Relaxed structures: P63/mmc Re(10-11) on P2/c YTaO4(001)

4 cells of Re(10-11) on 2 of YTaO4(001), with [1-210] along [010]; the film is strained by +1.2% and −1.3% in the plane and +0.1% along its normal. The learned potential PET-MAD placed the film on the substrate, for up to three pairs of terminations. DFT then relaxed up to 6 Å on each side of the interface, with the rest of the substrate held and the rest of the film rigid, and the same atoms of each slab alone.

The interface (O56Re48Ta14Y14), relaxed in r2SCAN+rVV10:
132
Lattice="0 5.4317 0 -10.2164 0 0 0 0 43.2" pbc="T T F"
O -10.015 2.719 6.553
O -4.907 2.719 6.553
O -6.91 0.319 6.724
O -1.802 0.319 6.724
Ta -5.808 1.507 7.6
Ta -0.699 1.507 7.6
Y -8.386 4.14 7.643
Y -3.278 4.14 7.643
O -9.596 0.375 8.352
O -4.487 0.375 8.352
O -7.123 2.471 8.692
O -2.015 2.471 8.692
O -9.77 2.992 9.163
O -4.662 2.992 9.163
O -7.175 5.033 9.417
O -2.067 5.033 9.417
Y -8.571 1.291 10.243
Y -3.463 1.291 10.243
Ta -6.002 3.819 10.254
Ta -0.894 3.819 10.254
O -9.968 5.043 11.061
O -4.86 5.043 11.061
O -7.348 3.033 11.468
O -2.24 3.033 11.468
O -10.082 2.419 11.679
O -4.973 2.419 11.679
O -7.491 0.444 12.095
O -2.383 0.444 12.095
Ta -6.309 1.658 12.888
Ta -1.201 1.658 12.888
Y -8.863 4.16 12.888
Y -3.755 4.16 12.888
O -5.127 0.444 13.681
O -0.019 0.444 13.681
O -7.64 2.378 14.163
O -2.532 2.378 14.163
O -5.279 3.053 14.242
O -0.17 3.053 14.242
O -7.791 4.988 14.725
O -2.683 4.988 14.725
Y -9.164 1.271 15.517
Y -4.056 1.271 15.517
Ta -6.61 3.774 15.517
Ta -1.502 3.774 15.517
O -5.428 4.988 16.31
O -0.32 4.988 16.31
O -7.941 3.053 16.792
O -2.833 3.053 16.792
O -5.579 2.378 16.872
O -0.471 2.378 16.872
O -8.092 0.444 17.354
O -2.984 0.444 17.354
Ta -6.91 1.658 18.146
Ta -1.802 1.658 18.146
Y -9.465 4.16 18.146
Y -4.356 4.16 18.146
O -5.729 0.444 18.939
O -0.621 0.444 18.939
O -8.235 2.419 19.374
O -3.139 2.399 19.415
O -0.762 3.023 19.505
O -5.856 3.045 19.56
O -8.376 5.029 19.993
O -3.304 5.011 20.021
Y -9.75 1.296 20.782
Y -4.676 1.319 20.807
Ta -7.21 3.808 20.774
Ta -2.102 3.786 20.753
O -0.872 4.984 21.439
O -6.11 5.083 21.602
O -8.548 3.001 21.91
O -3.388 3.094 22.061
O -1.03 2.408 22.221
O -6.115 2.489 22.307
O -3.766 0.607 22.746
O -8.834 0.555 22.812
Y -10.043 4.147 23.31
Y -4.903 4.261 23.369
Ta -7.513 1.726 23.464
Ta -2.383 1.715 23.463
O -1.384 0.151 23.857
O -6.443 0.247 24.297
O -8.265 3.357 24.39
O -3.545 2.823 24.747
Re -1.35 0.081 25.847
Re -6.799 4.071 25.847
Re -6.719 1.419 26.021
Re -1.668 2.899 25.96
Re -3.933 1.366 26.28
Re -9.154 2.855 26.275
Re -9.088 0.129 26.386
Re -3.979 4.212 26.359
Re -5.542 0.084 28.016
Re -0.457 1.458 28.014
Re -5.53 2.81 27.958
Re -0.415 4.144 28.045
Re -2.771 0.071 28.312
Re -2.807 2.778 28.346
Re -7.875 4.158 28.297
Re -7.916 1.45 28.376
Re -9.509 0.09 30.122
Re -4.387 1.446 30.107
Re -9.511 2.803 30.13
Re -4.403 4.167 30.102
Re -6.776 2.802 30.445
Re -6.788 0.083 30.457
Re -1.658 1.453 30.459
Re -1.68 4.161 30.457
Re -3.239 0.086 32.208
Re -8.347 1.444 32.208
Re -3.239 2.802 32.208
Re -8.347 4.16 32.208
Re -0.496 0.087 32.556
Re -5.604 1.445 32.556
Re -0.496 2.803 32.556
Re -5.604 4.161 32.556
Re -7.227 0.087 34.365
Re -2.119 1.445 34.365
Re -7.227 2.803 34.365
Re -2.119 4.161 34.365
Re -4.474 0.09 34.672
Re -9.583 1.448 34.672
Re -4.474 2.806 34.672
Re -9.583 4.163 34.672
Re -0.954 0.09 36.38
Re -6.062 1.448 36.38
Re -0.954 2.806 36.38
Re -6.062 4.164 36.38
Re -8.427 0.083 36.662
Re -3.318 1.441 36.662
Re -8.427 2.799 36.662
Re -3.318 4.157 36.662

The strained slab of P63/mmc Re(10-11) alone (Re48), relaxed in r2SCAN+rVV10:
48
Lattice="0 5.4317 0 -10.2164 0 0 0 0 24" pbc="T T F"
Re -1.411 2.782 6.617
Re -6.516 4.288 6.616
Re -1.79 0.1 6.693
Re -6.904 1.539 6.693
Re -9.067 0.107 6.945
Re -3.955 1.53 6.945
Re -9.096 2.957 6.925
Re -3.987 4.116 6.925
Re -5.551 0.162 8.688
Re -0.443 1.478 8.688
Re -5.571 2.855 8.72
Re -0.463 4.215 8.723
Re -2.781 0.131 8.992
Re -7.89 1.508 8.993
Re -2.77 2.841 8.951
Re -7.878 4.229 8.951
Re -9.512 0.127 10.804
Re -4.404 1.511 10.804
Re -9.53 2.857 10.795
Re -4.423 4.214 10.794
Re -6.756 0.146 11.115
Re -1.648 1.493 11.115
Re -6.764 2.859 11.122
Re -1.657 4.212 11.123
Re -3.228 0.14 12.882
Re -8.336 1.498 12.882
Re -3.228 2.856 12.882
Re -8.336 4.214 12.882
Re -0.485 0.141 13.23
Re -5.593 1.499 13.23
Re -0.485 2.857 13.23
Re -5.593 4.215 13.23
Re -7.215 0.141 15.04
Re -2.107 1.499 15.04
Re -7.215 2.857 15.04
Re -2.107 4.215 15.04
Re -4.463 0.143 15.346
Re -9.571 1.501 15.346
Re -4.463 2.859 15.346
Re -9.571 4.217 15.346
Re -0.942 0.144 17.054
Re -6.05 1.502 17.054
Re -0.942 2.86 17.054
Re -6.05 4.218 17.054
Re -8.415 0.137 17.336
Re -3.307 1.494 17.336
Re -8.415 2.852 17.336
Re -3.307 4.21 17.336
